Relaxed surfaces of FePd2Te2 (P21/m)

Miller indices refer to the conventional cell with roughly a = 8.0 Å, b = 4.0 Å, c = 7.8 Å, beta = 122.0°. A slab's termination, or an adsorbate's site, needn't be the most stable one. Unless it was free, the lattice is the bulk crystal's, which may come from another functional.

A (001) slab (4 Fe, 8 Pd and 8 Te atoms, net moment 13.2 μB), relaxed in r2SCAN:
20
Lattice="3.993 0 0 0 7.8194 0 0 0 25.0468" pbc="T T F"
Te 0.998 6.93 7.064
Pd 2.995 0.978 7.294
Te 0.998 2.865 7.399
Pd 0.998 5.027 9.005
Fe 0.998 0.795 9.213
Fe 2.995 6.943 9.175
Pd 2.995 2.875 9.322
Te 2.995 4.919 10.971
Te 2.995 0.919 11.184
Pd 0.998 6.806 11.253
Pd 2.995 4.681 13.793
Te 0.998 2.749 13.862
Te 0.998 6.568 14.076
Pd 0.998 0.793 15.725
Fe 2.995 2.873 15.834
Fe 0.998 4.545 15.871
Pd 2.995 6.46 16.042
Te 2.995 0.803 17.648
Pd 0.998 2.69 17.753
Te 2.995 4.557 17.983
